Relaxed structures: Fm-3m NaF(100) on Fm-3m RbF(100)

8 cells of NaF(100) on 5 of RbF(100), with [010] along [01-3]; the film is strained by −2.8% and −2.8% in the plane and +1.2% along its normal. The learned potential PET-MAD placed the film on the substrate, for up to three pairs of terminations. DFT then relaxed up to 6 Å on each side of the interface, with the rest of the substrate held and the rest of the film rigid, and the same atoms of each slab alone.

The interface (99 F, 64 Na and 35 Rb atoms), relaxed in r2SCAN+rVV10:
198
Lattice="3.9514 7.9028 0 -7.9028 3.9514 0 0 0 50.4" pbc="T T F"
Rb 0 0.001 7.315
Rb -3.951 3.952 7.315
Rb 0 3.952 7.315
Rb -3.951 7.904 7.315
Rb 0 7.904 7.315
F -1.976 1.975 7.369
F -5.927 5.926 7.369
F -1.976 5.927 7.369
F 1.975 5.926 7.369
F -1.976 9.878 7.369
F 0.001 0.005 10.09
Rb -1.966 1.984 10.12
F -3.951 3.956 10.09
F 0.001 3.956 10.09
Rb -5.917 5.936 10.12
Rb -1.966 5.936 10.12
Rb 1.985 5.936 10.12
F -3.951 7.907 10.09
F 0.001 7.907 10.09
Rb -1.966 9.887 10.12
Rb 0 0 12.915
F -1.976 1.976 12.915
Rb -3.951 3.951 12.915
Rb 0 3.951 12.915
F -5.927 5.927 12.915
F -1.976 5.927 12.915
F 1.976 5.927 12.915
Rb -3.951 7.903 12.915
Rb 0 7.903 12.915
F -1.976 9.879 12.915
F 0 0 15.709
Rb -1.976 1.976 15.709
F -3.951 3.951 15.709
F 0 3.951 15.709
Rb -5.927 5.927 15.709
Rb -1.976 5.927 15.709
Rb 1.976 5.927 15.709
F -3.951 7.903 15.709
F 0 7.903 15.709
Rb -1.976 9.879 15.709
Rb 0 0 18.503
F -1.976 1.976 18.503
Rb -3.951 3.951 18.503
Rb 0 3.951 18.503
F -5.927 5.927 18.503
F -1.976 5.927 18.503
F 1.976 5.927 18.503
Rb -3.951 7.903 18.503
Rb 0 7.903 18.503
F -1.976 9.879 18.503
F 0.002 7.923 21.237
Rb -1.963 1.995 21.333
F -3.954 3.944 21.303
F -0.012 3.976 21.336
Rb -5.937 5.943 21.254
Rb -1.983 5.931 21.302
Rb 1.983 5.924 21.305
F -3.936 7.915 21.32
F 3.938 7.908 21.331
Rb -1.988 9.894 21.328
F -5.956 5.928 23.932
Rb 0.029 7.891 23.95
Rb 0.006 0.028 24.136
Rb -3.99 3.986 24.076
Rb 0.022 3.989 24.149
F -1.911 5.939 24.108
F 2.028 6.004 24.097
Rb -3.945 7.866 24.112
F -2.074 2.024 24.204
F -1.948 9.796 24.204
Na -2.689 2.146 26.59
Na -1.812 9.225 26.566
F 0.145 8.11 26.73
F -4.671 3.253 26.815
Na -0.926 6.153 26.764
Na 2.092 7.044 26.775
F -0.744 1.109 26.868
F -1.787 4.14 26.86
F 1.047 5.093 26.911
F -2.864 7.243 26.85
F -3.798 10.137 26.859
Na -6.653 4.175 27.031
Na -3.729 5.229 27.008
F -5.725 6.173 27.05
Na 0.163 3.098 27.086
Na -4.839 8.185 27.066
F -2.768 2.183 29.147
Na 0.154 8.137 29.085
F -1.803 9.146 29.149
Na -0.83 1.168 29.206
Na -4.723 3.174 29.172
Na -1.807 4.161 29.2
F -3.761 5.183 29.244
Na 1.109 5.169 29.232
F -0.852 6.159 29.152
F 2.125 7.114 29.155
Na -2.79 7.19 29.196
Na -3.776 10.115 29.199
F 0.163 3.161 29.287
F -6.718 4.174 29.256
Na -5.742 6.155 29.313
F -4.79 8.152 29.276
F -0.819 1.2 31.524
Na -2.791 2.193 31.495
F -4.756 3.191 31.514
Na -6.737 4.171 31.542
F -1.806 4.176 31.521
Na -3.773 5.168 31.537
F 1.144 5.166 31.531
Na -0.828 6.16 31.502
Na 2.135 7.137 31.504
F -2.795 7.153 31.52
F 0.167 8.127 31.484
Na -1.8 9.125 31.494
F -3.783 10.109 31.522
Na 0.162 3.182 31.555
F -5.753 6.155 31.565
Na -4.773 8.14 31.551
Na -0.819 1.215 33.837
F -2.794 2.203 33.837
Na -4.77 3.191 33.837
F 0.169 3.191 33.837
F -6.746 4.179 33.837
Na -1.807 4.179 33.837
F -3.782 5.166 33.837
Na 1.157 5.166 33.837
Na -5.758 6.154 33.837
F -0.819 6.154 33.837
Na -2.794 7.142 33.837
F 2.145 7.142 33.837
F -4.77 8.13 33.837
Na 0.169 8.13 33.837
F -1.807 9.118 33.837
Na -3.782 10.106 33.837
F -0.819 1.215 36.137
Na -2.794 2.203 36.137
F -4.77 3.191 36.137
Na 0.169 3.191 36.137
Na -6.746 4.179 36.137
F -1.807 4.179 36.137
Na -3.782 5.166 36.137
F 1.157 5.166 36.137
F -5.758 6.154 36.137
Na -0.819 6.154 36.137
F -2.794 7.142 36.137
Na 2.145 7.142 36.137
Na -4.77 8.13 36.137
F 0.169 8.13 36.137
Na -1.807 9.118 36.137
F -3.782 10.106 36.137
Na -0.819 1.215 38.436
F -2.794 2.203 38.436
Na -4.77 3.191 38.436
F 0.169 3.191 38.436
F -6.746 4.179 38.436
Na -1.807 4.179 38.436
F -3.782 5.166 38.436
Na 1.157 5.166 38.436
Na -5.758 6.154 38.436
F -0.819 6.154 38.436
Na -2.794 7.142 38.436
F 2.145 7.142 38.436
F -4.77 8.13 38.436
Na 0.169 8.13 38.436
F -1.807 9.118 38.436
Na -3.782 10.106 38.436
F -0.811 1.22 40.744
F -4.763 3.195 40.744
F -1.799 4.183 40.744
F 1.165 5.171 40.744
F -5.75 6.159 40.744
F -2.787 7.147 40.744
F 0.177 8.134 40.744
F -3.775 10.11 40.744
Na -2.788 2.207 40.752
Na 0.175 3.194 40.752
Na -6.74 4.182 40.752
Na -3.776 5.17 40.752
Na -0.813 6.158 40.752
Na 2.151 7.146 40.752
Na -4.764 8.134 40.752
Na -1.8 9.121 40.752
Na -0.818 1.213 43.045
Na -4.769 3.189 43.045
Na -1.805 4.177 43.045
Na 1.158 5.165 43.045
Na -5.757 6.153 43.045
Na -2.793 7.141 43.045
Na 0.17 8.128 43.045
Na -3.781 10.104 43.045
F -2.792 2.202 43.088
F 0.171 3.19 43.088
F -6.744 4.178 43.088
F -3.78 5.166 43.088
F -0.817 6.154 43.088
F 2.147 7.142 43.088
F -4.768 8.13 43.088
F -1.805 9.117 43.088

The strained slab of Fm-3m NaF(100) alone (64 F and 64 Na atoms), relaxed in r2SCAN+rVV10:
128
Lattice="3.9514 7.9028 0 -7.9028 3.9514 0 0 0 30.24" pbc="T T F"
F -0.818 1.215 7.031
Na -2.793 2.203 7.048
F -4.769 3.191 7.029
Na 0.171 3.191 7.048
Na -6.744 4.179 7.044
F -1.805 4.178 7.033
Na -3.78 5.166 7.047
F 1.159 5.167 7.03
F -5.756 6.154 7.029
Na -0.817 6.153 7.049
F -2.793 7.142 7.03
Na 2.146 7.142 7.046
Na -4.768 8.13 7.044
F 0.17 8.13 7.031
Na -1.805 9.118 7.045
F -3.781 10.106 7.028
Na -0.819 1.215 9.35
Na -4.77 3.191 9.349
Na -5.757 6.154 9.35
Na -2.795 7.143 9.349
Na -3.782 10.106 9.349
F -2.795 2.203 9.355
F 0.17 3.191 9.355
F -6.745 4.179 9.353
Na -1.806 4.178 9.355
F -3.781 5.167 9.354
Na 1.156 5.167 9.35
F -0.818 6.155 9.355
F 2.145 7.142 9.354
F -4.77 8.131 9.353
Na 0.169 8.13 9.351
F -1.806 9.118 9.354
F -0.818 1.216 11.666
Na -2.794 2.204 11.668
F -4.769 3.192 11.666
Na 0.17 3.192 11.666
Na -6.745 4.18 11.666
F -1.806 4.18 11.667
Na -3.781 5.168 11.666
F 1.157 5.168 11.667
F -5.757 6.156 11.666
Na -0.818 6.157 11.667
F -2.794 7.144 11.666
Na 2.145 7.143 11.666
Na -4.77 8.131 11.666
F 0.17 8.132 11.667
Na -1.806 9.119 11.667
F -3.782 10.107 11.666
Na -0.819 1.217 13.978
F -2.794 2.205 13.978
Na -4.77 3.193 13.978
F 0.169 3.193 13.978
F -6.746 4.181 13.978
Na -1.806 4.181 13.978
F -3.782 5.169 13.978
Na 1.157 5.169 13.978
Na -5.758 6.157 13.978
F -0.819 6.157 13.978
Na -2.794 7.144 13.978
F 2.145 7.144 13.978
F -4.77 8.132 13.978
Na 0.169 8.132 13.978
F -1.806 9.12 13.978
Na -3.782 10.108 13.978
F -0.819 1.217 16.278
Na -2.794 2.205 16.278
F -4.77 3.193 16.278
Na 0.169 3.193 16.278
Na -6.746 4.181 16.278
F -1.806 4.181 16.278
Na -3.782 5.169 16.278
F 1.157 5.169 16.278
F -5.758 6.157 16.278
Na -0.819 6.157 16.278
F -2.794 7.144 16.278
Na 2.145 7.144 16.278
Na -4.77 8.132 16.278
F 0.169 8.132 16.278
Na -1.806 9.12 16.278
F -3.782 10.108 16.278
Na -0.819 1.217 18.577
F -2.794 2.205 18.577
Na -4.77 3.193 18.577
F 0.169 3.193 18.577
F -6.746 4.181 18.577
Na -1.806 4.181 18.577
F -3.782 5.169 18.577
Na 1.157 5.169 18.577
Na -5.758 6.157 18.577
F -0.819 6.157 18.577
Na -2.794 7.144 18.577
F 2.145 7.144 18.577
F -4.77 8.132 18.577
Na 0.169 8.132 18.577
F -1.806 9.12 18.577
Na -3.782 10.108 18.577
F -0.811 1.222 20.885
Na -2.788 2.209 20.893
F -4.762 3.198 20.885
Na 0.175 3.197 20.893
Na -6.739 4.185 20.893
F -1.799 4.186 20.885
Na -3.776 5.172 20.893
F 1.165 5.173 20.885
F -5.75 6.161 20.885
Na -0.812 6.16 20.893
F -2.787 7.149 20.885
Na 2.151 7.148 20.893
Na -4.764 8.136 20.893
F 0.177 8.137 20.885
Na -1.8 9.124 20.893
F -3.774 10.113 20.885
Na -0.817 1.216 23.186
F -2.792 2.205 23.229
Na -4.769 3.192 23.186
F 0.171 3.193 23.229
F -6.744 4.181 23.229
Na -1.805 4.179 23.186
F -3.78 5.168 23.229
Na 1.158 5.167 23.186
Na -5.757 6.155 23.186
F -0.817 6.156 23.229
Na -2.793 7.143 23.186
F 2.147 7.144 23.229
F -4.768 8.132 23.229
Na 0.17 8.131 23.186
F -1.804 9.12 23.229
Na -3.781 10.107 23.186
